Relaxed structures from a DFT study of interstitial N at the coincidence interface of Al3Sc(111) with Si-terminated 3C-SiC(111)

They can include metastable forms and reference structures, such as a clean host or a free molecule. Learned potentials proposed many of the starting structures, and made any amorphous part.

A periodic cell (Al72C52NSc24Si52), relaxed in r2SCAN with the first 42 atoms held:
201
Lattice="11.5584 0 0 -5.7792 10.0099 0 -5.7792 3.3366 24.418" pbc="T T T"
Si -1.353 5.386 20.948
Si -3.546 7.731 20.938
Si -0.467 8.432 20.938
Si -5.741 10.021 20.948
Si -2.613 10.748 20.938
Si 0.468 11.504 20.948
Si 0.934 3.042 20.951
Si 4.047 3.822 20.981
Si -4.425 4.646 20.951
Si 1.764 6.127 20.981
Si -6.657 6.952 20.981
Si 2.645 9.213 20.951
Si -7.988 12.307 20.989
C -3.136 5.917 21.523
C -0.034 6.62 21.521
C -5.331 8.262 21.521
C -2.209 8.97 21.458
C 0.899 9.693 21.523
C -4.389 11.3 21.523
C -1.26 12.028 21.521
C -0.912 3.6 21.637
C 2.263 4.311 21.634
C -6.189 5.163 21.634
C 3.079 7.427 21.634
C -7.508 10.533 21.637
C -9.764 12.778 21.637
Sc -5.177 3.928 23.545
Al -2.055 3.921 23.535
Sc 0.688 4.052 23.545
Al -0.542 6.639 23.52
Al -5.061 8.692 23.52
Sc -7.916 8.92 23.545
Al -6.658 11.362 23.535
Al -9.471 11.628 23.535
Al -1.023 11.58 23.52
Al 3.391 4.073 23.639
Al -6.547 6.259 23.639
Al -3.393 6.317 23.55
Al 2.309 6.569 23.639
Al 0.681 9.271 23.55
Al -3.914 11.323 23.55
Sc -2.209 8.97 23.655
Al 5.004 1.497 1.445
Al -5.163 8.988 1.444
Al -0.781 1.43 1.515
Al 2.111 1.426 1.454
Al 7.821 1.48 1.514
Sc 0.689 3.895 1.461
Al -2.213 4.019 1.519
Al 3.588 3.977 1.519
Sc 6.477 4.059 1.461
Al -0.794 6.449 1.451
Al 2.061 6.433 1.51
Al -3.655 6.522 1.453
Al 4.955 6.523 1.514
Sc -2.244 8.982 1.491
Al 0.59 8.992 1.454
Sc 3.44 8.98 1.455
Al 0.621 2.309 3.833
Sc 3.513 2.305 3.816
Al 6.394 2.329 3.848
Sc 9.281 2.321 3.807
Al 7.846 4.838 3.839
Al -2.276 7.32 3.845
Sc 0.596 7.32 3.815
Al 3.486 7.314 3.844
Sc 6.397 7.338 3.813
Al -3.726 9.829 3.842
Al -0.831 9.829 3.845
Al 2.034 9.829 3.832
Al 4.934 9.822 3.838
Al -0.825 4.816 3.851
Al 2.066 4.809 3.855
Al 4.953 4.833 3.86
Al -0.867 3.188 6.167
Al 2.028 3.18 6.203
Al 4.907 3.154 6.215
Al 7.79 3.159 6.179
Sc -2.329 5.687 6.228
Al 0.57 5.678 6.211
Sc 3.462 5.665 6.245
Al 6.347 5.664 6.211
Al -3.762 8.18 6.207
Al -0.882 8.166 6.214
Al 2.023 8.158 6.183
Al 4.919 8.17 6.182
Sc 0.564 10.646 6.233
Sc -5.182 10.699 6.197
Al -2.313 10.675 6.215
Al 3.47 10.674 6.156
Al -0.888 1.546 8.483
Al 7.767 1.458 8.513
Al -2.377 4.028 8.505
Al -5.243 9.013 8.489
Sc 3.467 9.007 8.488
Al 1.979 1.541 8.649
Al 4.866 1.466 8.609
Al 3.435 3.999 8.602
Sc 6.298 3.951 8.576
Sc 0.519 4.062 8.558
Al -3.832 6.509 8.624
Al -0.931 6.527 8.615
Al 1.99 6.522 8.612
Al 4.886 6.502 8.593
Sc -2.376 9.018 8.593
Al 0.557 8.969 8.634
Sc -2.407 2.386 10.714
Al -6.805 10.003 10.715
Al 6.348 2.181 10.933
Al -1.09 4.878 10.917
Al 2.035 4.919 10.921
Al 3.431 7.335 10.927
Sc 3.496 2.371 10.987
Al 0.503 2.552 10.997
Al -3.937 4.822 10.973
Al 4.826 4.866 10.975
Al -2.468 7.348 10.968
Sc 0.486 7.253 11.044
Sc -5.3 7.52 10.969
Al -0.839 9.76 10.974
Al 2.084 9.772 10.995
Al -3.727 10.007 11.003
N -5.382 9.667 11.809
Si -2.12 2.269 13.396
Si 4.065 3.849 13.442
Si -1.246 5.335 13.438
Si 1.846 6.119 13.423
Si 4.93 6.884 13.443
Si -3.449 7.623 13.447
Si -0.415 8.547 13.433
Si 2.705 9.233 13.43
Si 0.934 3.005 13.462
Si -4.342 4.591 13.451
Si -5.663 9.915 13.512
Si -2.65 10.754 13.451
Si 0.512 11.584 13.452
C 4.484 2.038 14.041
C 0.063 6.69 13.983
C 7.63 2.807 14.097
C -0.808 3.564 14.104
C 2.275 4.329 14.057
C 5.402 5.103 14.07
C -3.009 5.858 14.082
C 3.156 7.411 14.053
C -5.25 8.129 14.082
C -2.181 8.971 14.071
C 0.934 9.781 14.071
C -7.453 10.453 14.053
C -4.401 11.239 14.119
Si 0.054 6.675 15.929
Si -7.493 10.487 15.947
Si -3.945 2.796 15.967
Si -0.839 3.572 15.971
Si 2.264 4.348 15.96
Si 5.382 5.098 15.967
Si -3.047 5.864 15.968
Si 3.162 7.418 15.956
Si -5.275 8.15 15.977
Si -2.182 8.965 15.963
Si 0.938 9.754 15.96
Si -4.403 11.267 15.989
Si -1.301 12.046 15.957
C -1.727 7.167 16.546
C 2.704 2.556 16.571
C 5.817 3.305 16.569
C -2.62 4.076 16.582
C 0.488 4.878 16.557
C 3.6 5.623 16.569
C -4.838 6.367 16.577
C 1.385 7.945 16.55
C -7.056 8.687 16.566
C -3.959 9.464 16.567
C -0.849 10.252 16.553
C 2.286 11.01 16.566
C -6.181 11.787 16.578
Si -1.749 7.168 18.444
Si -0.854 10.244 18.447
Si 2.704 2.555 18.464
Si 5.81 3.301 18.462
Si -2.636 4.079 18.465
Si 0.466 4.875 18.456
Si 3.589 5.628 18.468
Si -4.857 6.391 18.467
Si 1.365 7.936 18.454
Si -7.067 8.708 18.46
Si -3.965 9.48 18.454
Si 2.269 11.016 18.457
Si -6.197 11.793 18.463
C -3.536 7.679 19.039
C -0.409 8.443 19.035
C -2.632 10.774 19.039
C 0.907 3.084 19.064
C 4.037 3.838 19.083
C -4.425 4.58 19.071
C -1.323 5.366 19.054
C 1.809 6.139 19.08
C -6.643 6.911 19.082
C 2.718 9.22 19.065
C -5.747 10.011 19.056
C 0.494 11.517 19.052
C -7.972 12.301 19.091

A periodic cell (Al72C52NSc24Si52), relaxed in r2SCAN with the first 42 atoms held:
201
Lattice="11.5584 0 0 -5.7792 10.0099 0 -5.7792 3.3366 24.418" pbc="T T T"
Si -1.353 5.386 20.948
Si -3.546 7.731 20.938
Si -0.467 8.432 20.938
Si -5.741 10.021 20.948
Si -2.613 10.748 20.938
Si 0.468 11.504 20.948
Si 0.934 3.042 20.951
Si 4.047 3.822 20.981
Si -4.425 4.646 20.951
Si 1.764 6.127 20.981
Si -6.657 6.952 20.981
Si 2.645 9.213 20.951
Si -7.988 12.307 20.989
C -3.136 5.917 21.523
C -0.034 6.62 21.521
C -5.331 8.262 21.521
C -2.209 8.97 21.458
C 0.899 9.693 21.523
C -4.389 11.3 21.523
C -1.26 12.028 21.521
C -0.912 3.6 21.637
C 2.263 4.311 21.634
C -6.189 5.163 21.634
C 3.079 7.427 21.634
C -7.508 10.533 21.637
C -9.764 12.778 21.637
Sc -5.177 3.928 23.545
Al -2.055 3.921 23.535
Sc 0.688 4.052 23.545
Al -0.542 6.639 23.52
Al -5.061 8.692 23.52
Sc -7.916 8.92 23.545
Al -6.658 11.362 23.535
Al -9.471 11.628 23.535
Al -1.023 11.58 23.52
Al 3.391 4.073 23.639
Al -6.547 6.259 23.639
Al -3.393 6.317 23.55
Al 2.309 6.569 23.639
Al 0.681 9.271 23.55
Al -3.914 11.323 23.55
Sc -2.209 8.97 23.655
Al -0.715 6.417 1.441
Al -5.091 8.96 1.449
Al -0.703 1.395 1.514
Al 2.188 1.391 1.452
Al 7.893 1.447 1.518
Al 5.079 1.46 1.454
Sc 0.769 3.86 1.461
Al 3.664 3.941 1.513
Al -2.141 3.982 1.515
Sc 6.546 4.023 1.461
Al 2.143 6.4 1.525
Al -3.582 6.487 1.454
Al 5.028 6.491 1.515
Sc -2.168 8.946 1.488
Al 0.667 8.96 1.459
Sc 3.514 8.952 1.461
Al 0.771 2.236 3.836
Sc 3.659 2.244 3.818
Sc 9.43 2.25 3.804
Al 6.539 2.259 3.843
Al -0.673 4.746 3.845
Al 7.99 4.769 3.834
Al -2.129 7.252 3.834
Sc 0.742 7.254 3.817
Sc 6.539 7.275 3.815
Al -3.58 9.764 3.842
Al -0.683 9.763 3.841
Al 2.185 9.761 3.841
Al 2.215 4.746 3.864
Al 5.092 4.77 3.857
Al 3.632 7.254 3.863
Al 5.079 9.752 3.851
Al -0.631 3.078 6.164
Al 2.247 3.078 6.216
Al 5.128 3.056 6.199
Al 8.022 3.056 6.157
Sc -2.102 5.588 6.208
Al 0.796 5.578 6.221
Al 6.57 5.569 6.196
Al -3.543 8.079 6.192
Al -0.649 8.067 6.199
Al 2.25 8.062 6.212
Al 5.14 8.069 6.213
Sc -4.959 10.574 6.226
Al -2.09 10.582 6.207
Sc 0.788 10.554 6.224
Al 3.697 10.563 6.178
Sc 3.694 5.568 6.274
Al -2.069 3.864 8.449
Al 8.06 1.326 8.502
Al -0.572 1.399 8.515
Sc 6.608 3.796 8.499
Sc -2.079 8.902 8.53
Al 5.154 1.346 8.604
Al 2.291 1.418 8.632
Sc 0.812 3.935 8.586
Al 3.723 3.858 8.623
Al 5.175 6.345 8.65
Al -3.537 6.376 8.582
Al -0.65 6.4 8.596
Al 2.273 6.397 8.621
Al -4.928 8.889 8.598
Al 0.837 8.86 8.616
Sc 3.771 8.887 8.578
Sc -2.011 2.189 10.708
Al -3.385 4.657 10.758
Al 6.692 2.02 10.898
Al -2.098 7.229 10.893
Al -0.58 9.62 10.93
Al -6.255 9.819 10.927
Al 0.857 2.378 11.009
Al 5.191 4.638 10.996
Al -0.728 4.745 10.971
Al 2.318 4.766 11.026
Sc -4.932 7.176 11.005
Sc 0.806 7.162 10.983
Al 3.78 7.176 10.969
Al 2.383 9.652 10.972
Al -3.474 9.797 10.964
Sc 3.835 2.193 11.065
N -4.778 5.148 11.872
Si -2.285 2.356 13.395
Si 1.776 6.155 13.449
Si -3.516 7.693 13.427
Si -0.463 8.542 13.418
Si -5.871 10.013 13.446
Si -2.78 10.736 13.426
Si 0.4 11.612 13.415
Si 0.83 3.045 13.452
Si 3.946 3.892 13.458
Si -4.535 4.729 13.532
Si -1.318 5.378 13.455
Si 4.816 6.955 13.461
Si 2.605 9.282 13.457
C 4.362 2.058 13.979
C -0.012 6.713 14.026
C -5.355 8.205 14.024
C 7.479 2.908 14.058
C -0.912 3.603 14.104
C 2.178 4.363 14.075
C 5.248 5.17 14.126
C -3.106 5.907 14.078
C 3.065 7.471 14.085
C -2.241 8.991 14.061
C 0.842 9.817 14.069
C -7.621 10.539 14.097
C -4.517 11.262 14.082
Si -4.04 2.846 15.948
Si -0.008 6.699 15.948
Si -5.347 8.205 15.945
Si -1.385 12.068 15.931
Si -0.916 3.603 15.973
Si 2.188 4.374 15.973
Si 5.276 5.145 15.996
Si -3.114 5.906 15.969
Si 3.09 7.459 15.975
Si -2.24 8.988 15.955
Si 0.864 9.787 15.957
Si -7.586 10.538 15.965
Si -4.489 11.285 15.965
C -0.915 10.282 16.544
C 2.633 2.572 16.555
C 5.73 3.336 16.559
C -2.695 4.109 16.575
C 0.422 4.899 16.568
C 3.517 5.658 16.595
C -4.911 6.41 16.564
C -1.788 7.195 16.553
C 1.32 7.98 16.562
C -7.12 8.73 16.565
C -4.019 9.492 16.551
C 2.2 11.059 16.566
C -6.25 11.817 16.579
Si -1.788 7.186 18.447
Si -4.003 9.497 18.446
Si -0.895 10.263 18.443
Si 2.663 2.565 18.457
Si 5.761 3.317 18.458
Si -2.681 4.097 18.462
Si 0.426 4.889 18.462
Si 3.541 5.648 18.482
Si -4.9 6.417 18.461
Si 1.325 7.958 18.46
Si -7.103 8.731 18.459
Si 2.221 11.043 18.457
Si -6.235 11.812 18.464
C -3.57 7.695 19.037
C -0.444 8.461 19.035
C -2.665 10.786 19.035
C 0.876 3.096 19.065
C 3.998 3.85 19.083
C -4.464 4.596 19.064
C -1.358 5.38 19.054
C 1.771 6.156 19.086
C -6.678 6.929 19.083
C 2.685 9.241 19.062
C -5.777 10.027 19.055
C 0.455 11.534 19.053
C -8.006 12.317 19.09

A slab (Al72C52NSc24Si52, net moment 1 μB), relaxed in r2SCAN with the first 42 atoms held:
201
Lattice="11.5584 0 0 -5.7792 10.0099 0 0 0 35.03" pbc="T T F"
Si 0.038 0.011 13.966
Si 3.166 0.738 13.956
Si 6.247 1.494 13.966
Si 9.35 2.297 14.007
Si 0.934 3.042 13.97
Si 4.047 3.822 13.999
Si 7.133 4.646 13.97
Si -1.353 5.386 13.966
Si 1.764 6.127 13.999
Si 4.901 6.952 13.999
Si -3.546 7.731 13.956
Si -0.467 8.432 13.956
Si 2.645 9.213 13.97
C 1.39 1.29 14.541
C 4.519 2.018 14.539
C -3.136 5.917 14.541
C -0.034 6.62 14.539
C 6.227 8.263 14.539
C -2.209 8.97 14.476
C 0.899 9.693 14.541
C 9.83 0.523 14.655
C 7.574 2.768 14.655
C -0.912 3.6 14.655
C 2.263 4.312 14.652
C 5.369 5.163 14.652
C 3.079 7.427 14.652
Al 4.756 1.57 16.538
Al -0.542 6.639 16.538
Al 6.497 8.692 16.538
Al 1.865 1.313 16.568
Al 10.68 1.352 16.554
Al 7.867 1.618 16.554
Al -2.055 3.921 16.554
Sc 6.381 3.928 16.563
Sc 0.688 4.052 16.563
Al -3.393 6.317 16.568
Sc 3.642 8.921 16.563
Al 0.681 9.271 16.568
Al 3.391 4.073 16.657
Al 5.011 6.259 16.657
Al 2.309 6.569 16.657
Sc -2.209 8.97 16.673
Si 3.124 0.758 6.498
Si 6.238 1.525 6.497
Si 9.356 2.297 6.506
Si 0.903 3.071 6.503
Si 4.009 3.841 6.501
Si 7.128 4.599 6.502
Si -1.32 5.377 6.503
Si 1.789 6.153 6.501
Si 4.908 6.91 6.5
Si -3.543 7.683 6.499
Si -0.434 8.456 6.501
Si 2.686 9.226 6.498
Si -5.762 9.995 6.501
C 9.798 0.501 7.078
C 1.346 1.277 7.077
C 4.457 2.045 7.073
C 7.576 2.803 7.077
C -0.875 3.586 7.081
C 2.233 4.359 7.08
C 5.352 5.114 7.079
C -3.101 5.888 7.077
C 0.011 6.665 7.079
C 3.132 7.429 7.077
C 6.238 8.199 7.076
C -2.212 8.973 7.072
C 0.904 9.736 7.073
Si 9.798 0.502 8.98
Si 1.347 1.278 8.979
Si 4.459 2.041 8.976
Si 7.573 2.804 8.979
Si -0.878 3.586 8.982
Si 2.235 4.358 8.983
Si 5.348 5.115 8.982
Si -3.103 5.889 8.979
Si 0.012 6.664 8.98
Si 3.133 7.429 8.98
Si 6.239 8.201 8.978
Si -2.21 8.972 8.973
Si 0.907 9.736 8.976
C 4.908 0.243 9.569
C 8.023 1.009 9.582
C -0.432 1.793 9.583
C 2.68 2.564 9.582
C 5.793 3.318 9.584
C 8.898 4.089 9.583
C 0.456 4.87 9.586
C 3.573 5.633 9.59
C 6.675 6.399 9.584
C -1.769 7.172 9.572
C 1.357 7.94 9.582
C 4.465 8.714 9.584
C -3.988 9.489 9.571
Si 4.91 0.235 11.464
Si 8.025 1.012 11.477
Si -0.434 1.792 11.477
Si 2.688 2.557 11.479
Si 5.795 3.31 11.48
Si 8.9 4.087 11.478
Si 0.447 4.87 11.481
Si 3.571 5.634 11.489
Si 6.677 6.408 11.48
Si -1.775 7.174 11.465
Si 1.348 7.937 11.479
Si 4.471 8.721 11.48
Si -3.982 9.493 11.465
C 0.017 0.01 12.07
C 3.135 0.768 12.054
C 6.256 1.513 12.07
C 9.35 2.297 12.102
C 0.894 3.084 12.084
C 4.023 3.842 12.098
C 7.117 4.591 12.084
C -1.341 5.369 12.071
C 1.794 6.138 12.099
C 4.897 6.921 12.099
C -3.556 7.69 12.055
C -0.425 8.444 12.054
C 2.701 9.226 12.084
Al 0.628 2.306 18.894
Sc 3.476 2.3 18.899
Al 6.431 2.309 18.884
Sc 9.351 2.297 18.923
Al 7.925 4.748 18.894
Al -0.738 4.821 18.887
Sc 6.508 7.219 18.892
Sc 0.731 7.382 18.898
Al -3.683 9.761 18.95
Al 2.163 9.847 18.89
Al 5.022 9.771 18.887
Al -0.785 9.853 18.948
Al 2.078 4.806 18.963
Al 5.036 4.756 18.96
Al -2.154 7.298 18.95
Al 3.602 7.34 18.96
Sc 6.467 0.645 21.243
Sc 0.669 0.626 21.252
Al 3.559 0.626 21.293
Al 9.355 0.621 21.277
Al -0.757 3.137 21.287
Al 2.106 3.134 21.288
Al 5.005 3.126 21.284
Al 7.901 3.133 21.277
Sc -2.191 5.624 21.252
Al 0.684 5.647 21.297
Sc 3.569 5.631 21.273
Al 6.472 5.613 21.272
Al -3.643 8.124 21.288
Al 5.029 8.13 21.281
Al -0.755 8.152 21.293
Al 2.142 8.153 21.276
Al -0.769 1.461 23.644
Al 5.017 1.463 23.64
Al 7.902 1.463 23.637
Al -2.206 3.96 23.643
Sc 6.464 3.968 23.642
Al -3.645 6.462 23.637
Al 5.022 6.469 23.626
Al -5.098 8.973 23.635
Al 0.683 8.978 23.64
Sc 3.576 8.971 23.642
Al 2.124 1.458 23.661
Sc 0.682 3.964 23.669
Al 3.571 3.957 23.655
Al -0.761 6.47 23.659
Al 2.121 6.474 23.655
Sc -2.214 8.966 23.654
Sc 6.461 7.301 25.943
Sc 3.582 2.288 26.018
Al 6.464 2.315 26.04
Sc 9.352 2.298 25.98
Al 5.04 4.799 26.024
Al 7.871 4.78 26.044
Sc 0.68 7.317 26.017
Al 3.582 7.324 26.025
Al -0.743 9.817 25.958
Al 2.145 9.798 26.041
Al 4.984 9.785 26.042
Al 0.688 2.32 26.068
Al -0.74 4.795 26.066
Al 2.1 4.784 26.062
Al -2.216 7.339 26.065
Al -3.625 9.779 26.065
Sc 0.65 0.616 28.33
Sc -2.236 5.613 28.329
Sc 3.568 5.633 28.331
Sc 6.404 0.597 28.42
Al 5.092 3.252 28.394
Al 2.267 8.142 28.393
Al 9.361 0.6 28.517
Al 7.887 3.155 28.515
Al 6.456 5.619 28.486
Al -3.745 8.081 28.52
Al 4.998 8.141 28.481
Al -0.776 3.124 28.556
Al 2.096 3.12 28.558
Al 0.657 5.613 28.557
Al 3.407 0.577 28.661
Al -0.889 8.021 28.654
N -0.895 9.728 29.294

A slab (Al72C52NSc24Si52, net moment 1 μB), relaxed in r2SCAN with the first 42 atoms held:
201
Lattice="11.5584 0 0 -5.7792 10.0099 0 0 0 35.03" pbc="T T F"
Si 0.038 0.011 13.966
Si 3.166 0.738 13.956
Si 6.247 1.494 13.966
Si 9.35 2.297 14.007
Si 0.934 3.042 13.97
Si 4.047 3.822 13.999
Si 7.133 4.646 13.97
Si -1.353 5.386 13.966
Si 1.764 6.127 13.999
Si 4.901 6.952 13.999
Si -3.546 7.731 13.956
Si -0.467 8.432 13.956
Si 2.645 9.213 13.97
C 1.39 1.29 14.541
C 4.519 2.018 14.539
C -3.136 5.917 14.541
C -0.034 6.62 14.539
C 6.227 8.263 14.539
C -2.209 8.97 14.476
C 0.899 9.693 14.541
C 9.83 0.523 14.655
C 7.574 2.768 14.655
C -0.912 3.6 14.655
C 2.263 4.312 14.652
C 5.369 5.163 14.652
C 3.079 7.427 14.652
Al 4.756 1.57 16.538
Al -0.542 6.639 16.538
Al 6.497 8.692 16.538
Al 1.865 1.313 16.568
Al 10.68 1.352 16.554
Al 7.867 1.618 16.554
Al -2.055 3.921 16.554
Sc 6.381 3.928 16.563
Sc 0.688 4.052 16.563
Al -3.393 6.317 16.568
Sc 3.642 8.921 16.563
Al 0.681 9.271 16.568
Al 3.391 4.073 16.657
Al 5.011 6.259 16.657
Al 2.309 6.569 16.657
Sc -2.209 8.97 16.673
Si 3.124 0.758 6.498
Si 6.238 1.525 6.497
Si 9.356 2.296 6.506
Si 0.903 3.071 6.503
Si 4.009 3.841 6.501
Si 7.128 4.599 6.502
Si -1.32 5.377 6.503
Si 1.789 6.153 6.501
Si 4.908 6.91 6.501
Si -3.543 7.683 6.499
Si -0.434 8.456 6.501
Si 2.686 9.226 6.498
Si -5.762 9.995 6.501
C 9.798 0.501 7.078
C 1.346 1.277 7.077
C 4.457 2.045 7.073
C 7.576 2.803 7.077
C -0.875 3.586 7.081
C 2.233 4.359 7.08
C 5.352 5.114 7.079
C -3.101 5.888 7.077
C 0.011 6.665 7.079
C 3.132 7.429 7.077
C 6.238 8.199 7.076
C -2.212 8.973 7.072
C 0.904 9.736 7.073
Si 9.799 0.502 8.98
Si 1.347 1.278 8.979
Si 4.459 2.041 8.976
Si 7.573 2.804 8.979
Si -0.878 3.586 8.982
Si 2.235 4.358 8.983
Si 5.348 5.115 8.982
Si -3.103 5.889 8.979
Si 0.012 6.664 8.98
Si 3.133 7.429 8.98
Si 6.239 8.201 8.978
Si -2.21 8.972 8.973
Si 0.907 9.736 8.976
C 4.908 0.243 9.569
C 8.023 1.008 9.582
C -0.432 1.793 9.583
C 2.68 2.564 9.582
C 5.793 3.318 9.584
C 8.898 4.089 9.583
C 0.456 4.87 9.586
C 3.573 5.633 9.59
C 6.675 6.399 9.584
C -1.769 7.172 9.571
C 1.357 7.94 9.582
C 4.465 8.714 9.584
C -3.988 9.489 9.571
Si 4.91 0.235 11.464
Si 8.025 1.012 11.477
Si -0.434 1.792 11.477
Si 2.688 2.557 11.479
Si 5.795 3.309 11.479
Si 8.9 4.087 11.477
Si 0.447 4.87 11.481
Si 3.571 5.634 11.489
Si 6.677 6.408 11.48
Si -1.775 7.174 11.465
Si 1.348 7.937 11.479
Si 4.471 8.721 11.48
Si -3.982 9.493 11.465
C 0.017 0.01 12.07
C 3.135 0.768 12.054
C 6.256 1.513 12.07
C 9.35 2.297 12.102
C 0.894 3.084 12.084
C 4.023 3.842 12.098
C 7.117 4.591 12.084
C -1.341 5.368 12.07
C 1.793 6.138 12.099
C 4.897 6.921 12.099
C -3.556 7.689 12.055
C -0.425 8.444 12.054
C 2.701 9.226 12.084
Al 0.628 2.307 18.892
Sc 3.476 2.301 18.893
Al 6.43 2.31 18.887
Sc 9.351 2.298 18.931
Al 7.925 4.748 18.893
Al -0.737 4.822 18.885
Sc 6.507 7.218 18.891
Sc 0.732 7.384 18.891
Al -3.681 9.76 18.95
Al 2.163 9.847 18.892
Al 5.023 9.771 18.886
Al -0.787 9.853 18.95
Al 2.079 4.807 18.961
Al 5.035 4.755 18.961
Al -2.153 7.3 18.95
Al 3.601 7.341 18.961
Sc 0.665 0.626 21.247
Sc 6.468 0.647 21.248
Sc -2.194 5.621 21.247
Al 3.558 0.629 21.283
Al 9.354 0.625 21.288
Al -0.759 3.136 21.289
Al 2.107 3.136 21.279
Al 5.006 3.129 21.287
Al 7.902 3.132 21.287
Al 0.686 5.648 21.288
Sc 3.573 5.634 21.271
Al 6.469 5.614 21.278
Al -3.643 8.124 21.283
Al 5.028 8.128 21.288
Al -0.754 8.15 21.284
Al 2.143 8.152 21.28
Al 2.124 1.458 23.635
Al 5.017 1.464 23.636
Al 3.573 3.961 23.646
Al -3.644 6.468 23.635
Al -0.76 6.471 23.634
Al 2.125 6.473 23.647
Al 5.025 6.469 23.646
Al -5.093 8.97 23.634
Sc -2.204 8.971 23.649
Al 0.683 8.977 23.635
Al -0.765 1.463 23.655
Al 7.91 1.468 23.652
Al -2.203 3.963 23.653
Sc 0.689 3.967 23.656
Sc 6.461 3.97 23.656
Sc 3.574 8.967 23.656
Al 0.7 2.307 26.035
Sc 3.575 2.294 25.971
Al 6.45 2.308 26.036
Al -0.743 4.809 26.035
Al 7.894 4.809 26.037
Al -2.203 7.338 26.024
Sc 0.683 7.306 25.972
Sc 6.47 7.305 25.97
Al -3.619 9.788 26.022
Al -0.786 9.79 26.024
Al 2.131 9.788 26.036
Al 5.021 9.788 26.033
Sc 9.354 2.298 26.102
Al 2.093 4.779 26.079
Al 5.058 4.779 26.079
Al 3.576 7.346 26.08
Sc 0.738 0.602 28.321
Sc 6.421 0.603 28.327
Sc -2.202 5.692 28.324
Al 9.36 0.408 28.38
Al -0.569 3.241 28.379
Al 7.72 3.245 28.382
Sc 3.577 5.635 28.359
Al 3.578 0.586 28.481
N 9.354 2.296 28.519
Al 2.157 3.121 28.547
Al 4.998 3.123 28.549
Al 6.463 5.662 28.547
Al 2.111 8.121 28.549
Al 5.042 8.12 28.546
Al -3.606 8.16 28.478
Al -0.794 8.16 28.482
Al 0.69 5.661 28.551
